Relaxed structures from a DFT study of O on C's site in B4C (Cm)

They can include metastable forms and reference structures, such as a clean host or a free molecule. Learned potentials proposed many of the starting structures, and made any amorphous part.

A periodic cell (B252C62O, charge +1, atomic moments summing to 0.7 μB), relaxed in r2SCAN:
315
Lattice="1.4589 0 13.2618 -10.6971 -8.391 -4.4211 10.6971 -8.391 4.4211" pbc="T T T"
B -8.333 -9.331 -3.125
B -8.301 -7.516 -3.056
B -5.466 -9.726 -2.086
B -5.415 -7.002 -2.102
B -8.917 -8.498 -1.7
B -4.53 -11.165 -1.611
B -4.497 -5.581 -1.625
B -6.323 -11.203 -1.522
B -6.28 -5.53 -1.524
C -5.462 -8.352 -1.207
B -2.228 -11.181 -0.843
B -2.216 -5.589 -0.844
O -7.99 -8.83 -0.55
B -6.795 -8.08 -0.519
C -3.567 -11.178 -0.332
C -3.554 -5.583 -0.33
C -2.64 -13.983 -0.026
B -0.004 -11.191 0.001
B -4.429 -8.366 0.014
C -2.671 -8.383 -0.035
C -2.641 -2.794 -0.026
B 0.885 -15.36 0.537
B 0.873 -12.627 0.527
B -3.503 -12.544 0.525
B -7.911 -9.907 0.484
B -3.525 -9.812 0.521
B 0.869 -9.753 0.523
B 0.871 -7.038 0.519
B -3.496 -6.949 0.528
B -7.68 -6.841 0.514
B -3.502 -4.224 0.528
B 0.869 -4.172 0.514
B 0.849 -1.457 0.491
B -1.99 -14.885 1.346
B -1.992 -13.084 1.341
B 2.383 -12.078 1.343
B -6.378 -10.286 1.322
B 2.38 -10.282 1.342
B -2.005 -9.292 1.337
B -1.99 -7.497 1.34
B 2.38 -6.503 1.337
B 2.379 -4.706 1.336
B -1.991 -3.698 1.344
B -1.998 -1.898 1.339
B -0.567 -15.884 1.439
B -0.572 -12.1 1.436
B -0.576 -10.282 1.432
B -4.952 -9.288 1.444
B -0.572 -6.512 1.427
B -6.279 -6.444 1.389
B -0.574 -4.696 1.428
B -0.583 -0.922 1.417
B -4.902 -7.464 1.473
B -7.823 -9.762 2.242
B 0.908 -1.479 2.23
B 0.958 -15.383 2.296
B -3.427 -12.561 2.273
B 0.95 -12.609 2.271
B 5.337 -12.541 2.261
B -3.435 -9.813 2.277
B 0.942 -9.765 2.272
B 5.325 -9.803 2.272
B -7.764 -7.002 2.264
B -3.404 -6.966 2.283
B 0.943 -7.026 2.269
B 5.325 -6.962 2.271
B -3.426 -4.212 2.277
B 0.939 -4.196 2.26
B 5.316 -4.214 2.276
B -2.55 -13.984 2.789
B 1.82 -11.181 2.791
B -2.547 -8.396 2.793
B 6.2 -8.384 2.789
B 1.82 -5.608 2.784
B -2.553 -2.794 2.792
B 0.023 -11.188 2.908
B -4.339 -8.389 2.921
B 4.402 -8.383 2.904
B 0.021 -5.606 2.901
C 1.096 -13.994 3.095
C -3.299 -11.188 3.102
C 5.458 -11.177 3.099
C -7.665 -8.385 3.066
C 1.075 -8.394 3.1
C -3.294 -5.589 3.101
C 5.454 -5.588 3.101
C 1.055 -2.828 3.084
B -0.252 -13.976 3.577
B -4.642 -11.19 3.574
B 4.112 -11.152 3.561
B -9.005 -8.387 3.573
B -0.266 -8.393 3.579
B 8.484 -8.387 3.566
B -4.629 -5.583 3.594
B 4.109 -5.611 3.566
B -0.288 -2.827 3.568
C -1.593 -13.982 4.075
C -5.987 -11.184 4.066
C 2.775 -11.159 4.079
C -1.604 -8.395 4.084
C 7.149 -8.385 4.079
C -5.972 -5.585 4.094
C 2.769 -5.617 4.075
C -1.614 -2.801 4.089
B 1.979 -13.949 4.398
C 3.73 -13.844 4.394
B -2.429 -11.187 4.424
C -0.696 -11.186 4.401
B 6.326 -11.176 4.42
B -6.803 -8.391 4.412
C -5.071 -8.387 4.399
B 1.942 -8.389 4.422
C 3.679 -8.387 4.4
B -2.432 -5.596 4.426
C -0.702 -5.604 4.399
B 6.324 -5.592 4.421
B 1.899 -2.886 4.413
C 3.665 -2.862 4.387
B -1.555 -12.624 4.947
B 2.826 -12.495 4.947
B -5.933 -9.827 4.937
B -1.556 -9.752 4.949
B 2.82 -9.811 4.947
B 7.198 -9.742 4.944
B -5.935 -6.953 4.947
B 2.816 -6.963 4.946
B 7.197 -7.028 4.945
B 2.812 -4.279 4.947
B -1.562 -4.165 4.949
B -1.564 -7.037 4.95
B -0.018 -15.896 5.741
B 1.436 -14.918 5.805
B 1.387 -13.081 5.845
B 4.353 -13.018 5.78
B -0.047 -12.091 5.766
B -0.045 -10.287 5.77
B -7.38 -9.303 5.843
B -4.423 -9.292 5.764
B 4.331 -9.284 5.769
B -7.382 -7.484 5.847
B -4.427 -7.49 5.767
B 4.328 -7.486 5.768
B -0.056 -6.505 5.771
B -0.059 -4.711 5.771
B 4.324 -3.711 5.758
B 1.353 -1.923 5.839
B -0.05 -0.914 5.752
B -3.002 -12.097 5.856
B 5.766 -12.066 5.864
B -3.001 -10.281 5.858
B 5.758 -10.263 5.856
B 1.375 -9.3 5.857
B 1.371 -7.484 5.858
B -3.007 -6.505 5.858
B 5.753 -6.502 5.855
B -3.005 -4.688 5.859
B 5.753 -4.688 5.855
B 1.362 -3.741 5.86
B -1.485 -12.61 6.698
B 2.896 -12.551 6.697
B -5.862 -9.816 6.688
B -1.486 -9.767 6.699
B 2.893 -9.809 6.697
B 7.274 -9.758 6.696
B -5.865 -6.969 6.694
B -1.494 -7.022 6.701
B 2.889 -6.967 6.696
B 7.27 -7.014 6.696
B -1.489 -4.176 6.697
B 2.888 -4.23 6.694
B 3.783 -13.961 7.237
B -0.609 -11.189 7.216
B -4.99 -8.392 7.213
B 3.766 -8.387 7.216
B -0.618 -5.601 7.217
B 3.758 -2.792 7.198
B 1.981 -13.986 7.312
B -2.409 -11.182 7.335
B 6.352 -11.176 7.33
B -6.785 -8.396 7.315
B 1.966 -8.39 7.33
B 10.707 -8.421 7.321
B -2.414 -5.601 7.332
B 6.349 -5.593 7.326
B 1.959 -2.804 7.316
C -1.348 -13.988 7.516
C -5.732 -11.185 7.52
C 3.019 -11.183 7.526
C -1.374 -8.395 7.527
C 7.401 -8.387 7.522
C -5.732 -5.593 7.52
C 3.017 -5.595 7.526
C -1.354 -2.798 7.516
B 1.676 -11.173 8.01
B -2.716 -8.392 8.013
B 6.056 -8.387 7.997
B 1.674 -5.605 8.005
C 0.336 -11.185 8.507
C -4.058 -8.384 8.518
C 4.718 -8.388 8.503
C 0.333 -5.599 8.502
B -0.486 -13.98 8.841
C 1.25 -13.985 8.811
B -4.867 -11.184 8.846
C -3.138 -11.165 8.836
B 3.892 -11.181 8.846
C 5.626 -11.181 8.82
C -7.506 -8.406 8.809
B -0.5 -8.391 8.846
C 1.236 -8.393 8.82
B 8.269 -8.389 8.841
C 10.001 -8.407 8.81
B -4.87 -5.59 8.848
C -3.137 -5.604 8.828
B 3.893 -5.594 8.842
C 5.626 -5.593 8.816
B -0.489 -2.798 8.838
C 1.244 -2.801 8.81
B 0.389 -15.418 9.362
B -3.988 -12.615 9.37
B 4.768 -12.613 9.375
B 0.389 -12.546 9.366
B 0.372 -9.826 9.373
B 9.133 -9.833 9.367
B -4.019 -9.734 9.395
B 4.764 -9.746 9.368
B -4.008 -7.032 9.393
B 0.38 -6.956 9.369
B 4.768 -7.029 9.367
B 9.158 -6.955 9.357
B -3.987 -4.154 9.36
B 0.382 -4.237 9.361
B 4.763 -4.156 9.36
B 0.39 -1.363 9.361
B 1.899 -14.882 10.182
B 1.901 -13.081 10.186
B -2.487 -12.059 10.198
B 6.275 -12.082 10.191
B 6.274 -10.28 10.189
B -2.516 -10.245 10.228
B 1.887 -9.292 10.189
B 1.891 -7.491 10.188
B -2.494 -6.506 10.212
B 6.28 -6.49 10.186
B -2.477 -4.698 10.182
B 6.273 -4.689 10.184
B 1.894 -3.703 10.177
B 1.898 -1.902 10.178
B -1.056 -14.89 10.272
B -1.06 -13.065 10.277
B 3.322 -12.093 10.277
B -5.458 -10.298 10.276
B 3.316 -10.274 10.277
B -1.071 -9.293 10.286
B 7.7 -9.294 10.276
B -1.064 -7.482 10.282
B 7.711 -7.475 10.273
B -5.439 -6.484 10.293
B 3.32 -6.504 10.274
B 3.32 -4.685 10.272
B -1.058 -3.707 10.269
B -1.057 -1.885 10.271
B 0.463 -15.405 11.112
B 0.462 -12.561 11.116
B 4.838 -12.604 11.12
B 0.449 -9.814 11.121
B 4.836 -9.76 11.117
B 9.217 -9.815 11.114
B 0.454 -6.968 11.116
B 4.84 -7.014 11.115
B 9.24 -6.966 11.106
B 0.456 -4.222 11.109
B 4.837 -4.168 11.112
B 0.463 -1.375 11.109
B 1.34 -13.987 11.634
B 5.713 -11.182 11.635
B 1.328 -8.392 11.635
B 10.109 -8.394 11.623
B 5.714 -5.589 11.632
B 1.333 -2.805 11.62
B -0.459 -13.983 11.743
B 3.913 -11.183 11.748
B -0.471 -8.388 11.747
B 8.306 -8.386 11.743
B 3.915 -5.595 11.743
B -0.462 -2.795 11.74
C 0.578 -11.191 11.947
C 4.966 -8.386 11.943
C 0.584 -5.594 11.937
B 3.623 -13.983 12.417
B 8.001 -11.186 12.415
B 3.621 -8.391 12.415
B 8.005 -5.589 12.414
B 3.619 -2.813 12.405
C 2.289 -13.996 12.934
C 6.664 -11.183 12.922
C 2.281 -8.397 12.919
C 11.052 -8.391 12.919
C 6.667 -5.583 12.922
C 2.278 -2.814 12.907
C 3.189 -11.189 13.237
C 7.575 -8.384 13.235
C 3.189 -5.603 13.232
B 5.839 -8.384 13.259
B 1.454 -5.603 13.256
B 1.456 -0.004 13.257
B 6.711 -9.821 13.784
B 6.712 -6.947 13.783
B 8.22 -9.286 14.603
B 8.22 -7.484 14.604
B 5.264 -13.055 14.689
B 5.265 -9.294 14.692
B 5.267 -7.478 14.692
B 5.257 -3.719 14.688
C 11.288 -8.389 16.356

A periodic cell (B96C23O, charge +1, atomic moments summing to 0.8 μB), relaxed in r2SCAN:
120
Lattice="-4.8622 0 8.8409 -8.7521 -5.594 -0.0004 8.7521 -5.594 0.0004" pbc="T T T"
B -4.372 -2.797 0.001
B 0.861 -9.737 0.497
B 0.867 -7.017 0.512
B 5.25 -6.953 0.525
B -3.514 -6.945 0.54
B -3.519 -4.244 0.544
B 5.257 -4.232 0.512
B 0.865 -4.144 0.515
B 0.89 -1.425 0.532
B -1.993 -9.277 1.331
B 2.375 -6.484 1.335
B -6.381 -4.657 1.301
B 2.376 -4.688 1.334
B -1.996 -1.913 1.349
B -0.58 -10.263 1.41
B -4.947 -7.492 1.438
B -2.006 -7.47 1.361
B 3.801 -7.467 1.423
B -6.353 -6.471 1.366
B -0.579 -6.486 1.422
B -0.582 -4.678 1.425
B -4.961 -3.686 1.431
B -2.021 -3.723 1.373
B 3.808 -3.715 1.419
B -0.567 -0.902 1.437
B 0.909 -9.71 2.232
B -7.796 -6.992 2.291
B -3.468 -6.97 2.308
B 0.934 -6.994 2.256
B 5.32 -6.971 2.272
B -3.506 -4.252 2.323
B 0.939 -4.158 2.262
B 5.338 -4.231 2.253
B -6.972 -5.488 2.723
B -2.555 -8.391 2.786
B 1.814 -5.582 2.782
B -2.575 -2.813 2.798
B -4.334 -8.442 2.888
B -8.741 -5.564 2.896
B 0.015 -5.583 2.893
B -4.368 -2.785 2.899
C 1.056 -8.359 3.082
C 5.465 -5.595 3.092
C 1.085 -2.781 3.091
C -3.512 -5.622 3.202
B 4.115 -5.602 3.543
B -0.287 -8.369 3.566
B -0.265 -2.802 3.571
B -4.841 -5.904 3.895
O -6.04 -5.159 3.869
C -1.616 -8.391 4.085
C 2.776 -5.594 4.063
C -1.607 -2.801 4.073
C -5.02 -8.517 4.384
B 1.903 -8.307 4.411
C -9.442 -5.581 4.387
B -2.48 -5.61 4.422
C -0.726 -5.59 4.375
B 1.977 -2.821 4.387
C -5.08 -2.738 4.385
B -2.418 -0.005 4.412
B -1.555 -9.749 4.942
B -5.74 -7.131 4.929
B -1.551 -7.024 4.939
B 2.819 -6.924 4.944
B 2.826 -4.267 4.939
B -1.575 -4.162 4.935
B -5.96 -4.082 4.904
B -1.535 -1.441 4.934
B -8.768 -6.482 5.741
B -0.055 -4.682 5.749
B -4.429 -3.699 5.742
B -4.398 -9.348 5.775
B -4.338 -7.529 5.799
B -7.316 -7.45 5.796
B -0.048 -6.474 5.757
B -8.795 -4.684 5.752
B -7.393 -3.669 5.839
B 1.383 -3.686 5.835
B -4.419 -1.888 5.755
B -2.979 -0.915 5.847
B -2.978 -10.3 5.854
B 1.37 -7.446 5.857
B -2.956 -6.509 5.882
B -3.002 -4.689 5.855
B -1.472 -9.763 6.692
B -5.824 -6.969 6.676
B -1.46 -7.012 6.695
B 2.895 -6.958 6.691
B -5.876 -4.22 6.664
B -1.486 -4.165 6.691
B 2.892 -4.218 6.689
B -1.456 -1.424 6.682
B -4.977 -8.398 7.222
B -9.338 -5.592 7.203
B -0.601 -5.583 7.208
B -4.987 -2.796 7.201
B -6.778 -8.373 7.307
B -11.136 -5.598 7.319
B -2.396 -5.588 7.333
B -6.786 -2.795 7.325
C -1.343 -8.389 7.516
C -5.733 -5.593 7.484
C 3.031 -5.589 7.518
C -1.348 -2.79 7.512
B -2.685 -8.379 7.995
B -7.072 -5.591 7.999
B 1.688 -5.592 8
B -2.692 -2.789 7.984
C -4.03 -8.378 8.493
C -8.409 -5.592 8.509
C 0.348 -5.592 8.494
C -4.032 -2.784 8.494
C -7.506 -8.371 8.81
B -13.607 -5.591 8.836
C -11.867 -5.583 8.81
B -4.868 -5.581 8.824
C -3.134 -5.583 8.81
C -7.51 -2.805 8.825
B -0.486 -2.796 8.837

A periodic cell (B96C23O, charge +2), relaxed in HSE06:
120
Lattice="-4.8622 0 8.8409 -8.7521 -5.594 -0.0004 8.7521 -5.594 0.0004" pbc="T T T"
B -4.372 -8.377 0.001
B -4.373 -2.81 0.002
B 0.858 -9.751 0.518
B 0.868 -7.027 0.513
B 5.248 -6.964 0.523
B 0.864 -4.159 0.514
B 5.251 -4.222 0.522
B 0.86 -1.433 0.516
B -3.523 -6.932 0.552
B -3.522 -4.253 0.551
B -2.009 -9.267 1.348
B 2.381 -6.496 1.327
B 2.38 -4.693 1.325
B -2.01 -1.922 1.346
B -0.593 -10.274 1.423
B -4.961 -7.475 1.437
B -2.022 -7.459 1.373
B 3.801 -7.483 1.416
B -6.379 -6.495 1.36
B -0.574 -6.497 1.435
B -6.379 -4.692 1.359
B -0.575 -4.688 1.434
B -4.96 -3.709 1.439
B -2.022 -3.729 1.376
B 3.801 -3.7 1.418
B -0.593 -0.91 1.425
B 0.923 -9.762 2.269
B 0.951 -7.016 2.255
B 5.311 -6.973 2.268
B -3.49 -6.935 2.338
B -3.49 -4.25 2.337
B 0.95 -4.17 2.256
B 5.311 -4.212 2.266
B 0.923 -1.424 2.267
B -2.583 -8.374 2.796
B -6.971 -5.592 2.796
B 1.835 -5.592 2.771
B -2.584 -2.81 2.798
B -4.376 -8.381 2.882
B -8.764 -5.593 2.898
B 0.059 -5.593 2.887
B -4.377 -2.806 2.882
C 1.06 -8.386 3.081
C 5.453 -5.592 3.081
C 1.06 -2.799 3.08
C -3.44 -5.594 3.235
B -0.292 -8.41 3.53
B 4.108 -5.593 3.545
B -0.292 -2.775 3.53
C -1.617 -8.399 4.076
O -6.232 -5.594 4.131
C 2.771 -5.592 4.074
C -1.617 -2.787 4.077
C -5.112 -8.365 4.345
B -2.255 -5.595 4.333
C -5.112 -2.82 4.346
B 1.914 -8.401 4.399
C -9.472 -5.592 4.395
C -0.618 -5.591 4.395
B 6.306 -5.594 4.408
B 1.914 -2.787 4.398
B -3.936 -5.598 4.69
B -1.571 -9.758 4.939
B -1.491 -7.062 4.935
B 2.81 -6.971 4.922
B -6.038 -6.893 4.897
B -6.032 -4.291 4.896
B 2.814 -4.214 4.919
B -1.492 -4.126 4.935
B -1.57 -1.429 4.938
B -4.503 -7.391 5.639
B -4.502 -3.796 5.643
B -4.425 -9.247 5.715
B -4.427 -1.939 5.716
B -3.016 -10.268 5.832
B -7.414 -7.473 5.848
B -8.832 -6.489 5.765
B -2.924 -6.482 5.835
B -0.022 -6.504 5.766
B -8.831 -4.7 5.763
B -2.925 -4.699 5.833
B -0.021 -4.686 5.765
B -7.413 -3.712 5.848
B -3.017 -0.915 5.834
B 1.385 -7.499 5.85
B 1.386 -3.685 5.851
B -5.838 -9.786 6.669
B -1.507 -9.769 6.689
B -1.452 -7.035 6.699
B -5.905 -6.934 6.677
B -5.905 -4.249 6.678
B -1.452 -4.151 6.701
B -5.841 -1.398 6.673
B -1.507 -1.416 6.688
B -4.977 -8.335 7.182
B -9.385 -5.592 7.214
B -0.595 -5.592 7.22
B -4.979 -2.847 7.185
B -6.787 -8.371 7.321
B -11.182 -5.593 7.324
B -2.387 -5.592 7.341
B -6.788 -2.815 7.323
C -1.357 -8.396 7.514
C -5.76 -5.592 7.518
C 3.04 -5.59 7.478
C -1.36 -2.788 7.516
B -2.693 -8.414 8.022
B -7.103 -5.592 8.024
B 1.701 -5.588 7.997
B -2.695 -2.773 8.023
C -4.047 -8.378 8.483
C -8.446 -5.592 8.509
C 0.355 -5.591 8.501
C -4.049 -2.806 8.485
C -7.512 -8.364 8.826
C -11.894 -5.591 8.827
B -4.873 -5.594 8.837
C -3.141 -5.592 8.808
B 3.879 -5.593 8.832
C -7.512 -2.82 8.828

A periodic cell (B96C23O, charge +1, net moment 1 μB), relaxed in HSE06:
120
Lattice="-4.8622 0 8.8409 -8.7521 -5.594 -0.0004 8.7521 -5.594 0.0004" pbc="T T T"
B 4.383 -2.8 0.001
B 0.887 -9.765 0.529
B 0.87 -7.042 0.514
B 5.253 -6.96 0.512
B -3.521 -6.947 0.546
B -3.511 -4.243 0.539
B 0.866 -4.174 0.514
B 5.255 -4.234 0.522
B 0.865 -1.451 0.496
B -6.381 -6.532 1.298
B 2.375 -6.501 1.335
B 2.372 -4.708 1.335
B -1.996 -1.915 1.327
B -0.565 -10.285 1.435
B -1.998 -9.276 1.351
B -4.96 -7.503 1.427
B -2.025 -7.469 1.371
B 3.808 -7.473 1.418
B -0.579 -6.511 1.425
B -6.356 -4.721 1.357
B -0.578 -4.702 1.421
B -4.946 -3.696 1.442
B -2.008 -3.719 1.36
B 3.803 -3.719 1.423
B -0.576 -0.923 1.415
B 0.917 -1.476 2.232
B 0.942 -7.031 2.259
B 5.337 -6.957 2.254
B -3.506 -6.936 2.324
B -7.794 -4.195 2.289
B -3.465 -4.218 2.306
B 0.933 -4.196 2.258
B 5.321 -4.217 2.268
B -6.962 -5.696 2.724
B -2.575 -8.375 2.799
B 1.814 -5.606 2.783
B -2.555 -2.795 2.786
B -4.367 -8.406 2.898
B -8.736 -5.623 2.898
B 0.014 -5.609 2.894
B -4.335 -2.75 2.889
C 1.089 -8.407 3.092
C 5.468 -5.593 3.091
C 1.059 -2.829 3.081
C -3.505 -5.568 3.2
B 4.115 -5.583 3.541
B -0.264 -8.384 3.569
B -0.287 -2.82 3.562
O -6.04 -6.015 3.878
B -4.833 -5.299 3.891
C -1.607 -8.387 4.073
C 2.776 -5.591 4.064
C -1.617 -2.798 4.085
C -5.082 -8.444 4.387
B 1.975 -8.363 4.392
B -11.17 -5.593 4.413
C -9.446 -5.608 4.389
B -2.475 -5.583 4.422
C -0.726 -5.596 4.379
B 1.908 -2.877 4.409
C -5.027 -2.676 4.387
B -1.538 -9.751 4.934
B -5.961 -7.099 4.902
B -1.572 -7.026 4.933
B 2.827 -6.921 4.94
B 2.822 -4.26 4.942
B -1.552 -4.166 4.942
B -5.752 -4.052 4.938
B -1.555 -1.439 4.942
B -4.432 -7.493 5.742
B -8.773 -4.711 5.737
B -2.979 -10.271 5.846
B -4.422 -9.3 5.755
B -7.392 -7.515 5.836
B 1.385 -7.495 5.835
B -8.799 -6.507 5.752
B -0.059 -6.508 5.751
B -0.051 -4.718 5.758
B -7.321 -3.73 5.805
B -4.342 -3.663 5.797
B -4.402 -1.846 5.769
B -3.001 -6.498 5.854
B -2.959 -4.681 5.878
B 1.372 -3.736 5.856
B -2.978 -0.885 5.858
B -1.457 -9.764 6.682
B -5.875 -6.968 6.666
B -1.487 -7.023 6.688
B 2.896 -6.964 6.691
B -5.825 -4.215 6.681
B -1.463 -4.177 6.697
B 2.895 -4.227 6.688
B -1.472 -1.423 6.69
B -4.988 -8.39 7.201
B -9.339 -5.595 7.202
B -0.604 -5.605 7.209
B -4.975 -2.786 7.22
B -6.788 -8.394 7.324
B -11.135 -5.59 7.32
B -2.397 -5.603 7.333
B -6.774 -2.809 7.311
C -1.344 -8.397 7.511
C -5.73 -5.593 7.484
C 3.028 -5.593 7.519
C -1.341 -2.799 7.514
B -2.691 -8.398 7.982
B -7.071 -5.597 8
B 1.684 -5.588 7.999
B -2.683 -2.81 7.993
C -4.033 -8.403 8.494
C -8.411 -5.596 8.509
C 0.345 -5.596 8.496
C -4.03 -2.811 8.493
C -7.512 -8.38 8.828
C -11.874 -5.606 8.81
B -4.865 -5.61 8.824
C -3.135 -5.603 8.814
B -9.237 -2.803 8.838
C -7.51 -2.817 8.814
B -4.854 -0.007 8.836

A periodic cell (B96C23O), relaxed in HSE06:
120
Lattice="-4.8622 0 8.8409 -8.7521 -5.594 -0.0004 8.7521 -5.594 0.0004" pbc="T T T"
B -4.373 -8.392 0.003
B -4.378 -2.802 0.004
B 0.003 -0.004 -0.001
B 0.889 -9.768 0.535
B 0.867 -7.041 0.516
B 5.25 -6.961 0.513
B -3.522 -6.945 0.549
B -3.514 -4.241 0.545
B 0.863 -4.173 0.515
B 5.251 -4.233 0.524
B 0.855 -1.451 0.492
B -6.391 -6.533 1.278
B 2.372 -6.502 1.338
B 2.37 -4.71 1.335
B -1.998 -1.916 1.321
B -0.562 -10.284 1.442
B -2 -9.274 1.353
B -4.965 -7.5 1.425
B -2.033 -7.465 1.374
B 3.809 -7.473 1.426
B -0.583 -6.511 1.426
B -6.355 -4.731 1.365
B -0.581 -4.703 1.421
B -2.013 -3.722 1.363
B 3.8 -3.716 1.427
B -0.581 -0.924 1.414
B -4.947 -3.693 1.452
B 0.903 -1.484 2.22
B 0.94 -7.033 2.263
B 5.341 -6.956 2.254
B -3.518 -6.92 2.337
B -7.783 -4.2 2.302
B -3.474 -4.221 2.317
B 0.93 -4.201 2.257
B 5.321 -4.214 2.271
B -6.958 -5.728 2.727
B -2.576 -8.369 2.799
B 1.813 -5.608 2.786
B -2.552 -2.795 2.785
B -4.367 -8.406 2.902
B -8.73 -5.627 2.9
B 0.011 -5.61 2.895
B -4.324 -2.739 2.909
C 1.102 -8.406 3.101
C 5.468 -5.59 3.095
C 1.055 -2.836 3.079
C -3.555 -5.558 3.213
B 4.115 -5.594 3.548
B -0.249 -8.379 3.581
B -0.288 -2.819 3.565
O -6.025 -6.188 3.768
B -4.945 -5.264 3.9
C -1.601 -8.381 4.072
C 2.776 -5.598 4.067
C -1.616 -2.793 4.089
C -5.079 -8.471 4.395
B -11.17 -5.587 4.418
C -9.446 -5.611 4.388
B -2.515 -5.573 4.426
C -0.739 -5.596 4.376
B 1.903 -2.9 4.413
B -6.739 -2.787 4.396
C -4.997 -2.664 4.42
B -1.529 -9.746 4.934
B -5.963 -7.12 4.872
B -1.584 -7.016 4.931
B 2.841 -6.927 4.95
B 2.82 -4.272 4.947
B -1.557 -4.169 4.942
B -5.662 -4.091 4.872
B -1.562 -1.436 4.947
B -4.436 -7.5 5.736
B -8.799 -6.507 5.748
B -0.061 -6.514 5.748
B -8.755 -4.708 5.733
B -4.423 -9.308 5.759
B -7.389 -7.517 5.828
B 1.393 -7.5 5.831
B -0.053 -4.725 5.758
B -7.285 -3.74 5.786
B -4.327 -3.594 5.814
B -4.398 -1.817 5.803
B -2.969 -10.262 5.851
B -3.014 -6.49 5.858
B -2.969 -4.654 5.885
B 1.368 -3.742 5.857
B -2.979 -0.866 5.871
B -5.872 -6.962 6.65
B -5.793 -4.201 6.648
B -1.444 -9.758 6.681
B -1.493 -7.019 6.687
B 2.894 -6.947 6.701
B -1.459 -4.177 6.695
B 2.889 -4.226 6.693
B -1.471 -1.418 6.693
B -4.991 -8.389 7.199
B -9.328 -5.592 7.201
B -0.607 -5.607 7.207
B -4.968 -2.766 7.218
B -6.787 -8.387 7.32
B -11.127 -5.581 7.321
B -2.399 -5.597 7.331
B -6.762 -2.809 7.303
C -1.345 -8.393 7.514
C -5.721 -5.583 7.472
C 3.017 -5.578 7.534
C -1.343 -2.797 7.514
B -2.693 -8.398 7.982
B -7.062 -5.58 7.984
B 1.675 -5.587 8.003
B -2.69 -2.812 7.985
C -4.034 -8.403 8.497
C -8.399 -5.594 8.51
C 0.337 -5.596 8.498
C -4.031 -2.807 8.5
C -7.515 -8.379 8.826
C -11.88 -5.607 8.804
B -4.869 -5.609 8.821
C -3.138 -5.603 8.813
C -7.51 -2.819 8.81

A periodic cell (B96C23O, charge -1, net moment 1 μB), relaxed in HSE06:
120
Lattice="-4.8622 0 8.8409 -8.7521 -5.594 -0.0004 8.7521 -5.594 0.0004" pbc="T T T"
B -4.372 -8.392 0.001
B -8.75 -5.594 -0.001
B -4.37 -2.799 0.003
B 0.896 -9.769 0.54
B 0.87 -7.04 0.515
B 5.254 -6.957 0.512
B -3.522 -6.944 0.549
B -3.512 -4.24 0.549
B 0.865 -4.172 0.512
B 5.256 -4.234 0.52
B 0.856 -1.448 0.492
B -6.392 -6.53 1.284
B 2.374 -6.505 1.34
B 2.372 -4.711 1.334
B -1.997 -1.909 1.319
B -0.556 -10.276 1.444
B -1.997 -9.272 1.353
B -4.965 -7.5 1.424
B -2.033 -7.462 1.375
B 3.809 -7.478 1.428
B -0.582 -6.508 1.425
B -6.347 -4.729 1.387
B -0.579 -4.7 1.417
B -2.01 -3.713 1.354
B 3.804 -3.717 1.424
B -0.582 -0.921 1.405
B -4.943 -3.695 1.454
B 0.893 -1.482 2.219
B 0.941 -7.033 2.263
B 5.34 -6.957 2.254
B -3.519 -6.914 2.337
B -7.785 -4.201 2.307
B -3.469 -4.227 2.315
B 0.931 -4.2 2.257
B 5.323 -4.212 2.269
B -6.952 -5.734 2.743
B -2.578 -8.367 2.798
B 1.815 -5.609 2.784
B -2.556 -2.799 2.782
B -4.369 -8.404 2.902
B -8.727 -5.633 2.899
B 0.013 -5.611 2.897
B -4.328 -2.744 2.908
C 1.099 -8.402 3.103
C 5.469 -5.586 3.093
C 1.052 -2.837 3.08
C -3.556 -5.552 3.202
B -0.25 -8.387 3.583
B 4.118 -5.599 3.553
B -0.292 -2.823 3.562
O -6.048 -6.201 3.775
B -4.961 -5.249 3.912
C -1.602 -8.382 4.071
C 2.778 -5.596 4.067
C -1.619 -2.797 4.088
C -5.08 -8.466 4.398
B -11.167 -5.588 4.416
C -9.444 -5.61 4.39
B -2.529 -5.578 4.418
C -0.727 -5.6 4.383
B 1.896 -2.906 4.42
B -6.743 -2.778 4.402
C -5.007 -2.663 4.414
B -1.53 -9.747 4.935
B -5.969 -7.112 4.866
B -1.585 -7.01 4.927
B 2.821 -4.271 4.949
B -1.564 -4.179 4.937
B -5.66 -4.1 4.865
B -1.558 -1.438 4.945
B 2.838 -6.925 4.953
B -4.44 -7.49 5.734
B -8.753 -4.706 5.736
B -2.971 -10.264 5.849
B -4.422 -9.303 5.76
B -7.389 -7.524 5.826
B 1.396 -7.493 5.828
B -8.797 -6.508 5.75
B -0.054 -6.511 5.75
B -0.05 -4.727 5.761
B -7.278 -3.744 5.779
B -4.333 -3.604 5.825
B -4.395 -1.826 5.798
B -3.016 -6.492 5.854
B -2.975 -4.661 5.885
B 1.372 -3.75 5.864
B -2.98 -0.873 5.866
B -1.446 -9.76 6.682
B -5.875 -6.962 6.65
B -1.491 -7.018 6.683
B 2.891 -6.946 6.702
B -5.797 -4.191 6.66
B -1.459 -4.182 6.691
B 2.892 -4.227 6.695
B -1.47 -1.42 6.69
B -4.989 -8.387 7.197
B -9.332 -5.593 7.201
B -0.607 -5.608 7.206
B -4.97 -2.762 7.219
B -6.784 -8.384 7.322
B -11.131 -5.584 7.322
B -2.405 -5.598 7.324
B -6.755 -2.81 7.312
C -1.341 -8.393 7.512
C -5.724 -5.583 7.477
C 3.023 -5.575 7.532
C -1.342 -2.799 7.512
B -2.689 -8.397 7.98
B -7.065 -5.574 7.981
B 1.675 -5.612 7.987
B -2.692 -2.81 7.975
C -4.03 -8.403 8.496
C -8.402 -5.593 8.508
C 0.337 -5.598 8.496
C -4.028 -2.804 8.5
C -7.512 -8.379 8.827
C -11.877 -5.603 8.809
B -4.868 -5.609 8.82
C -3.137 -5.601 8.812
C -7.5 -2.809 8.811
